Relaxed structures: amorphous Ge47As8Se45

A learned potential made each cell by melting and quenching, and DFT then relaxed it at 0 K.

A cell of the glass, with its volume free (8 As, 47 Ge and 45 Se atoms), relaxed in r2SCAN+rVV10:
100
Lattice="13.7521 0 0 0 13.7521 0 0 0 13.7521" pbc="T T T"
Se 10.693 11.745 0.346
Ge 5.706 0.538 0.635
Se 13.439 5.72 0.618
Ge 2.098 5.716 0.736
Se 2.299 0.676 1.091
Se 6.275 2.775 1.125
Se 0.388 10.954 1.23
Ge 8.582 12.038 1.401
Ge 5.09 8.416 1.575
As 8.152 6.022 1.902
As 11.394 8.27 1.89
Ge 7.291 9.878 1.872
Se 10.34 3.117 1.952
Ge 11.935 10.765 2.192
Ge 9.035 8.208 2.467
As 5.783 6.248 2.635
Se 5.523 12.829 2.59
As 0.809 3.233 2.659
As 2.963 4.551 2.736
Se 12.686 0.267 3.001
Ge 3.424 0.02 3.066
Se 3.924 9.62 3.294
Ge 10.564 1.299 3.45
Se 8.794 13.413 3.357
Ge 12.627 6.65 3.593
Se 0.94 7.803 3.618
Ge 9.306 4.634 3.757
As 12.856 4.217 4.175
Se 1.954 12.297 4.229
Se 7.257 3.33 4.297
As 6.066 10.003 4.275
Se 3.936 1.852 4.501
Ge 11.28 11.767 4.526
Ge 2.245 6.054 4.612
Ge 1.602 2.301 4.814
Ge 5.99 7.585 4.756
Ge 9.331 8.029 4.87
Ge 0.354 0.138 5.045
Se 9.25 10.314 5.542
Se 11.393 7.157 5.626
Se 13.105 10.329 5.695
Se 10.48 1.827 5.789
Ge 0.916 4.403 5.909
Se 7.774 6.793 6.124
Ge 3.953 7.053 6.107
Ge 8.293 2.73 6.275
Se 6.683 12.884 6.3
Se 4.71 4.804 6.806
Se 3.672 10.834 6.913
Ge 13.531 12.479 7.099
Ge 11.174 9.807 7.205
Se 2.574 1.033 7.538
Ge 6.939 1.119 7.529
Se 11.166 12.314 7.713
Se 8.731 4.327 8.038
Ge 5.639 11.626 8.018
Ge 3.475 8.675 8.129
Se 12.83 1.198 8.409
Ge 0.8 4.27 8.433
Se 13.088 7.163 8.492
Ge 4.667 1.276 8.623
As 12.192 4.937 8.646
Se 6.963 9.774 8.599
Ge 1.827 11.9 8.76
Ge 4.244 5.021 9.098
Se 1.364 9.469 9.098
Se 8.506 0.569 9.245
Ge 1.2 1.96 9.416
Se 2.164 6.092 9.408
Ge 11.866 8.884 9.72
Ge 8.841 2.836 9.891
Se 4.911 12.978 9.9
Se 6.086 6.316 10.038
Ge 11.476 13.52 9.976
Ge 5.202 8.765 10.076
Se 3.949 2.91 10.224
Se 9.655 7.701 10.263
Se 13.614 12.204 10.912
Ge 11.931 4.642 11.078
Se 10.763 2.538 11.269
Se 6.926 2.932 11.297
Ge 1.179 0.569 11.691
Ge 2.925 9.619 11.886
Ge 9.668 9.943 11.909
Ge 6.332 11.169 11.922
Ge 10.267 6.2 12.115
Se 13.209 8.357 12.085
Ge 5.937 5.028 12.353
Ge 13.722 3.965 12.712
Se 2.353 4.156 12.664
Ge 0.576 10.444 12.652
Ge 3.712 0.145 12.909
Se 13.199 1.687 13.134
Se 7.553 9.232 13.083
Ge 11.066 8.233 13.195
Se 7.618 13.172 13.238
Ge 8.298 5.149 13.264
Se 4.149 11.327 13.268
Ge 8.5 2.621 13.62
Se 3.417 7.652 13.639

A cell of the glass, with its volume free (8 As, 47 Ge and 45 Se atoms), relaxed in r2SCAN+rVV10:
100
Lattice="13.684 0 0 0 13.684 0 0 0 13.684" pbc="T T T"
Se 10.948 6.323 0.082
Ge 4.774 1.254 0.153
Se 2.068 11.666 0.151
Ge 1.682 2.958 0.397
Ge 4.492 10.873 0.381
Ge 0.152 10.185 0.545
Ge 6.952 8.487 0.581
Se 0.701 7.944 0.7
Ge 9.202 4.878 0.832
Ge 12.437 0.009 0.894
As 3.93 3.615 0.862
Se 6.917 5.884 0.901
Se 4.531 8.51 0.968
Se 6.984 1.977 1.176
Se 10.512 1.551 1.405
Se 7.784 12.122 1.519
Se 10.627 9.47 1.702
Ge 12.772 5.997 1.804
Se 0.943 1.245 1.954
Ge 11.544 3.623 2.578
Ge 12.602 10.582 2.654
Ge 7.019 0.301 2.835
Ge 4.411 11.425 2.839
Ge 8.993 10.65 2.956
Se 7.597 8.617 3.092
Se 9.389 4.571 3.184
Se 11.992 12.798 3.154
Se 4.826 13.657 3.651
Se 2.178 11.212 3.754
Ge 0.578 2.254 4.106
Se 5.756 3.441 4.058
Se 1.782 4.31 4.111
Ge 5.684 9.704 4.09
Se 4.35 7.783 4.427
Se 8.602 0.757 4.535
Se 11.999 2.473 4.652
As 0.617 7.524 4.888
Ge 12.727 9.467 4.911
As 10.453 8.509 5.275
Ge 9.12 10.62 5.434
Ge 7.24 2.422 5.562
Se 1.502 0.752 5.664
As 12.906 5.748 5.926
Ge 4.145 3.286 5.996
Ge 7.575 5.963 5.951
As 6.718 10.861 6.001
Ge 2.052 10.641 6.116
Se 13.396 11.251 6.364
As 1.467 4.716 6.549
Se 10.234 12.255 6.69
Ge 4.314 7.63 6.832
Se 8.622 3.867 6.925
Ge 5.267 5.386 6.872
Ge 1.915 8.283 6.867
Se 5.743 1.559 7.197
Se 3.583 12.037 7.293
Ge 1.124 2.341 7.394
As 10.462 8.486 7.697
Ge 6.191 9.11 7.664
Ge 12.379 6.902 8.018
Ge 8.09 7.412 8.008
Se 12.547 1.868 8.122
Ge 7.735 12.943 8.369
Ge 11.047 10.838 8.703
Se 2.835 1.537 8.868
Se 0.548 8.208 8.874
Ge 7.009 3.09 9.031
Ge 4.726 10.696 8.987
Se 5.049 4.851 9.234
Se 11.114 5.414 9.439
Se 8.618 10.82 9.523
Se 8.89 1.012 9.804
Ge 12.558 3.526 9.838
As 0.964 4.71 9.824
Ge 4.008 7.19 9.927
Se 5.664 12.69 10.013
Ge 11.239 0.088 10.373
Ge 8.396 7.31 10.49
Se 3.175 9.82 10.535
Se 0.099 12.031 10.59
Ge 2.493 3.054 10.673
Se 8.295 4.909 11.124
Se 11.614 8.905 11.143
Se 6.107 7.841 11.347
Ge 2.426 12.192 11.379
Se 5.769 2.111 11.591
Se 11.731 2.251 11.764
Ge 0.47 6.4 11.768
Ge 8.565 10.866 11.953
Se 2.979 6.553 12.143
Ge 7.821 0.899 12.185
Se 1.532 1.485 12.211
Ge 4.09 4.332 12.207
Ge 6.281 5.539 12.216
Ge 12.494 10.834 12.187
Ge 6.416 12.308 12.428
Ge 9.546 8.517 12.516
Se 10.556 12.357 12.559
Ge 9.505 2.655 13.115
Se 13.648 4.537 13.574

A cell of the glass, with its volume free (8 As, 47 Ge and 45 Se atoms), relaxed in r2SCAN+rVV10:
100
Lattice="13.7631 0 0 0 13.7631 0 0 0 13.7631" pbc="T T T"
Se 7.999 2.803 0.045
Se 3.664 8.731 0.129
Se 0.093 7.741 0.314
Se 1.466 13.499 0.483
Se 11.355 4.155 0.702
Ge 1.367 5.101 0.922
Se 8.681 6.31 0.857
Ge 0.947 11.286 0.982
Ge 5.765 3.517 1.089
As 10.182 8.183 1.078
Ge 6.54 7.394 1.452
Ge 11.474 13.059 1.532
Ge 6.702 0.13 1.813
Se 12.515 10.94 1.881
Se 5.735 11.512 2.025
Se 2.744 3.382 2.176
As 9.209 13.09 2.629
Se 12.484 1.004 2.853
Ge 11.29 4.527 3.031
Se 6.22 5.151 3.065
Ge 11.024 7.029 3.053
Se 2.084 10.544 3.124
Ge 0.757 6.081 3.165
Ge 7.544 8.95 3.304
Se 3.04 0.156 3.663
Ge 3.926 4.726 3.697
Ge 4.162 11.719 3.777
Se 13.13 7.884 3.948
Ge 10.441 0.95 4.128
Ge 8.796 11.059 4.067
Se 6.687 1.167 4.182
Se 13.461 4.036 4.202
Se 2.77 6.707 4.279
As 9.574 3.291 4.502
Se 9.01 7.187 4.495
Ge 0.785 12.404 4.567
Se 10.94 10.316 4.738
Se 5.819 8.651 4.984
Ge 4.553 1.275 5.149
Se 3.987 3.515 5.803
Ge 5.521 10.869 5.795
As 7.686 12.035 6.063
Se 10.921 13.442 6.077
Ge 6.994 4.036 6.245
Ge 10.082 8.614 6.271
Ge 12.625 4.967 6.364
Se 1.767 11.152 6.487
Se 0.789 1.02 6.694
Ge 10.695 3.465 6.728
Ge 12.408 7.523 6.91
Se 4.612 0.097 7.201
As 8.429 10.131 7.47
Ge 2.33 13.184 7.51
Se 7.579 6.169 7.672
Se 7.334 2.204 7.774
Se 0.788 4.454 7.813
Se 3.226 7.238 7.769
Ge 10.749 1.244 7.862
Se 4.689 10.583 8.01
Ge 0.913 6.945 8.182
Ge 9.68 5.099 8.33
Se 12.315 10.126 8.26
Ge 13.074 1.078 8.637
Ge 10.193 11.48 8.709
Ge 6.416 9.107 8.875
Se 11.296 6.648 9.031
Se 7.576 13.028 9.338
Se 4.939 4.472 9.531
Ge 0.463 2.914 9.779
Ge 2.887 2.066 9.868
Ge 4.227 6.97 9.939
Se 2.34 13.194 9.942
Ge 9.824 0.283 10.028
Ge 8.213 2.184 10.056
Ge 6.948 6.018 10.236
Ge 13.321 10.709 10.314
Ge 13.686 13.196 10.429
Se 9.075 4.407 10.586
As 0.459 7.373 10.623
As 1.685 9.516 10.684
Ge 9.821 10.302 10.978
Se 5.641 10.168 11.229
Se 2.31 5.973 11.252
Se 12.86 4.034 11.394
Se 8.859 8.134 11.382
Ge 6.823 12.235 11.405
Ge 4.86 3.667 11.82
Ge 6.668 2.038 11.991
Se 11.889 10.034 12.2
Se 2.858 2.481 12.312
Se 5.394 0.014 12.449
Ge 13.626 0.726 12.644
Ge 11.645 7.376 12.846
Se 8.613 11.472 12.869
Ge 7.268 9.185 12.972
Se 11.319 13.716 13.043
As 5.515 5.545 13.187
Ge 1.496 9.424 13.167
Ge 13.568 3.234 13.629
Ge 3.239 6.39 13.568

A cell of the glass, with its volume free (8 As, 47 Ge and 45 Se atoms), relaxed in r2SCAN+rVV10:
100
Lattice="13.8427 0 0 0 13.8427 0 0 0 13.8427" pbc="T T T"
Ge 6.712 11.71 0.117
Se 13.373 2.178 0.223
Se 9.599 8.477 0.353
Ge 3.44 3.397 0.452
Ge 2.346 5.667 0.54
Se 7.062 4.998 0.601
Ge 11.194 2.444 0.925
Ge 5.827 2.954 0.911
Se 6.39 9.351 0.902
As 12.182 11.599 0.931
Ge 11.808 9.172 0.976
Se 10.774 4.966 1.137
Se 8.399 12.568 1.623
Se 2.571 1.582 1.925
Ge 2.493 10.093 2.183
Ge 8.638 5.046 2.389
Ge 0.375 2.518 2.474
Ge 0.839 5.039 2.541
Ge 4.785 9.172 2.708
Ge 8.257 9.869 2.676
Ge 12.356 5.976 2.828
Se 10.798 1.141 2.871
As 4.676 6.712 3.017
Se 11.758 8.281 3.188
Ge 6.089 2.491 3.298
Se 2.285 12.2 3.313
Se 1.277 8.537 3.481
Ge 13.666 12.007 3.507
As 8.485 7.194 3.634
Se 5.562 0.171 3.735
Ge 13.034 0.661 3.755
Se 8.336 3.234 4.021
Ge 3.22 1.257 4.424
Se 6.124 10.315 4.422
Se 4.387 3.503 4.63
Ge 6.435 6.602 4.747
Ge 2.925 7.238 4.688
Se 11.535 4.985 4.836
Se 1.6 5.246 4.797
Ge 10.072 6.749 5.534
Se 8.538 13.681 5.683
Se 10.872 10.641 5.88
Ge 7.066 4.498 5.961
Ge 13.163 11.451 5.963
Ge 6.285 0.434 6.172
Ge 12.816 1.314 6.194
Ge 5.93 8.529 6.185
Se 13.457 7.622 6.293
Se 0.976 2.504 6.511
Se 2.733 10.185 6.695
Ge 11.293 8.513 6.864
Se 10.963 2.506 7.1
Ge 3.612 7.941 7.067
Ge 5.598 2.74 7.18
Se 9.064 5.333 7.225
Ge 0.498 9.653 7.175
Se 5.447 12.42 7.404
Se 7.814 9.02 7.606
Ge 3.006 13.029 7.652
Se 13.087 13.204 7.675
Ge 9.525 0.614 7.753
Ge 0.069 4.388 8.07
Se 3.59 1.494 8.613
Se 5.829 5.704 8.574
Ge 7.872 6.913 8.79
Se 7.605 1.915 8.854
Se 2.569 5.019 8.969
Ge 10.832 12.532 8.969
Ge 11.817 8.439 9.361
Se 0.239 9.258 9.51
Ge 5.556 0.757 9.792
Ge 3.998 7.032 9.819
Se 13.694 2.961 10.099
Se 2.712 12.103 10.1
Se 11.389 6.266 10.186
Se 11.922 0.163 10.673
Se 5.88 10.464 10.699
Se 8.399 13.046 10.789
Ge 1.796 3.965 10.966
Ge 9.064 6.355 10.983
Se 11.009 10.002 10.951
Ge 1.408 0.309 11.135
Ge 4.862 12.543 11.076
As 5.55 2.59 11.455
Ge 9.136 8.788 11.787
Ge 7.916 10.963 11.949
Se 4.875 6.051 12.038
As 3.18 2.216 12.098
Se 2.749 9.086 12.119
Ge 10.186 -0.001 12.263
Se 0.815 5.417 12.539
As 13.653 11.458 12.734
Se 9.711 2.306 12.946
As 6.615 1.176 13.203
Se 1.369 13.131 13.402
As 4.815 13.262 13.515
Ge 3.993 7.622 13.637
Se 13.448 7.951 13.674
Ge 9.962 11.803 13.667
Ge 1.236 9.755 13.77

A cell of the glass, with its volume free (8 As, 47 Ge and 45 Se atoms), relaxed in r2SCAN+rVV10:
100
Lattice="13.8159 0 0 0 13.8159 0 0 0 13.8159" pbc="T T T"
Ge 10.671 11.527 0.081
Ge 10.374 7.178 0.211
Ge 1.591 9.636 0.206
As 4.322 7.637 0.253
Ge 6.449 10.809 0.615
Ge 4.495 1.339 0.65
Ge 6.913 0.8 0.846
Ge 13.805 13.145 0.801
Se 11.38 13.645 0.966
Se 1.444 2.914 1.215
As 2.102 7.514 1.306
Ge 3.775 3.554 1.5
Se 6.972 4.539 1.491
Ge 11.324 9.542 1.458
As 13.611 10.669 1.529
Se 7.721 8.751 1.619
Se 11.775 3.052 1.993
Se 7.311 12.608 2.214
Ge 8.126 2.45 2.313
Ge 5.647 7.788 2.34
Se 3.608 13.67 2.297
Se 10.171 6.515 2.897
Ge 13.814 3.565 2.988
Ge 1.232 13.719 3.036
Se 0.067 5.961 3.206
Se 4.425 9.698 3.288
Ge 6.051 5.565 3.418
Se 3.854 4.619 3.643
As 2.47 8.249 3.638
Se 10.584 10.366 3.662
Ge 0.673 10.027 3.78
Ge 10.161 3.181 3.899
Ge 8.979 8.559 3.995
Se 6.576 1.789 4.228
Ge 5.779 13.21 4.18
Se 10.098 0.678 4.347
Ge 11.901 5.998 4.513
Se 1.971 11.906 4.513
As 0.168 1.663 4.576
Se 7.661 5.267 5.189
Ge 5.87 9.604 5.542
Ge 12.173 13.707 5.559
Se 11.635 4.118 5.85
Ge 12.952 10.112 5.826
Ge 8.355 1.124 6.125
Se 4.689 7.447 6.11
Se 7.758 12.46 6.074
Se 1.768 5.544 6.213
Se 12.067 7.677 6.265
Se 3.667 2.214 6.508
Ge 1.322 1.755 6.705
Ge 6.745 6.684 6.887
Se 4.326 10.879 7.008
Ge 0.461 7.177 7.304
Se 1.206 9.371 7.312
Se 1.012 13.282 7.331
Se 8.028 8.638 7.533
Se 11.557 1.092 7.618
Ge 5.845 12.745 7.569
Ge 2.916 4.29 8.108
Se 0.459 3.339 8.409
Ge 4.151 0.676 8.531
Se 6.622 5.039 8.592
Ge 13.159 13.766 9.018
Se 9.872 12.209 9.102
Ge 5.026 9.519 9.254
Se 6.29 1.664 9.442
Se 3.415 6.949 9.358
Se 13.549 6.33 9.52
As 6.25 11.706 9.834
Ge 8.391 8.542 9.935
Se 2.283 12.056 9.958
Se 10.114 3.087 10.163
Ge 0.578 1.696 10.297
Se 10.044 6.88 10.317
Ge 5.461 6.099 10.361
Ge 8.488 10.991 10.567
Se 2.866 2.308 10.719
Ge 11.47 13.041 10.708
Ge 12.124 8.402 10.878
Ge 1.643 6.755 10.954
Ge 5.898 0.034 11.13
Ge 3.397 10.321 11.088
Ge 8.675 4.766 11.349
Se 6.515 8 11.389
Ge 11.835 4.42 11.501
Se 1.217 9.062 11.572
Se 5.286 4.296 11.861
Se 12.212 11.175 12.038
Ge 3.658 0.578 12.241
Ge 10.732 1.33 12.174
Se 13.167 2.289 12.292
Ge 1.685 12.872 12.263
As 7.937 0.223 12.491
Se 1.613 5.187 12.677
Ge 8.386 11.651 12.956
Se 12.642 7.41 13.084
Se 10.138 4.525 13.357
As 3.335 11.251 13.424
Ge 3.915 5.263 13.543

A cell of the glass, with its volume free (8 As, 47 Ge and 45 Se atoms), relaxed in r2SCAN+rVV10:
100
Lattice="13.9156 0 0 0 13.9156 0 0 0 13.9156" pbc="T T T"
Ge 10.22 4.877 0.117
Ge 1.891 1.705 0.349
Ge 8.838 1.774 0.377
As 2.534 9.407 0.692
Ge 4.521 10.785 0.743
Se 12.988 11.381 0.84
Se 5.529 0.803 1.182
Se 8.988 11.234 1.342
Ge 4.286 7.677 1.414
Se 1.817 5.03 1.508
Ge 3.769 13.084 1.483
Se 8.443 3.839 1.749
Se 10.687 0.762 1.852
Ge 3.997 3.723 1.946
Ge 13.271 9.048 1.926
Se 5.992 9.416 1.895
Se 12.163 4.491 1.974
Ge 9.618 12.849 3.014
Ge 13.169 12.156 3.234
Ge 10.325 3.061 3.266
Ge 2.548 0.195 3.422
Se 0.132 0.422 3.428
Ge 0.857 3.881 3.541
Ge 11.334 9.51 3.576
Se 0.71 10.342 3.619
Se 5.131 5.1 3.66
Se 9.152 8.432 3.751
Se 7.4 13.244 3.818
Ge 3.636 6.972 3.909
Se 3.244 2.418 4.011
As 11.169 11.797 4.585
Se 7.609 2.767 4.884
Se 1.474 5.894 5.002
Se 3.284 12.503 5.039
Se 5.94 9.965 5.422
Se 10.483 5.114 5.537
Se 12.3 8.449 5.567
Ge 10.172 7.456 5.709
Ge 4.937 7.858 5.947
Se 10.81 1.034 6.02
Ge 8.306 10.042 5.997
Ge 7.199 13.262 6.241
Ge 8.311 4.456 6.39
Ge 4.75 13.711 6.503
Ge 8.518 1.386 6.691
Se 0.137 3.042 6.833
As 6.98 6.53 6.854
As 4.234 4.001 7.036
Ge 1.836 4.834 7.164
Se 0.885 11.12 7.262
Ge 0.949 0.657 7.415
Se 3.592 1.715 7.452
As 8.74 8.072 7.57
Ge 12.231 0.255 7.862
Ge 11.789 3.649 8.092
Ge 3.55 8.098 8.064
Ge 7.05 11.477 8.089
Se 11.212 11.86 8.29
Se 8.376 3.116 8.382
Ge 2.976 10.515 8.398
As 4.694 12.361 8.58
Ge 1.297 6.574 8.915
Ge 13.211 10.606 8.935
Se 12.31 8.405 8.969
Ge 6.309 6.176 9.208
As 4.777 4.262 9.444
Se 8.135 13.376 9.482
Se 11.473 1.632 9.741
As 5.454 8.407 9.72
Ge 13.368 4.781 9.812
Se 1.246 0.812 9.901
Ge 9.842 12.082 10.357
Se 2.894 5.439 10.512
Ge 4.271 0.962 10.602
Se 8.098 5.676 10.638
Ge 13.638 2.424 10.773
Se 8.915 9.955 10.79
Ge 2.226 10.848 10.765
Se 13.805 11.291 11.097
Se 11.561 5.661 11.244
Ge 12.323 7.916 11.319
Ge 4.088 7.384 11.458
Se 6.573 1.458 11.648
Ge 3.534 12.725 11.755
Ge 7.406 7.663 12
Se 10.828 13.158 12.234
Ge 2.351 8.918 12.272
Se 3.225 2.571 12.391
Se 0.474 7.436 12.421
Ge 10.464 9.18 12.464
Se 5.443 11.389 12.525
Se 10.128 2.834 12.628
Se 5.447 6.453 13.197
Se 13.522 1.958 13.254
Ge 7.238 13.738 13.411
Ge 5.46 2.889 13.509
Ge 10.805 11.282 13.731
Se 2.031 13.105 13.69
Ge 13.628 4.504 13.862
Se 9.094 7.881 13.859
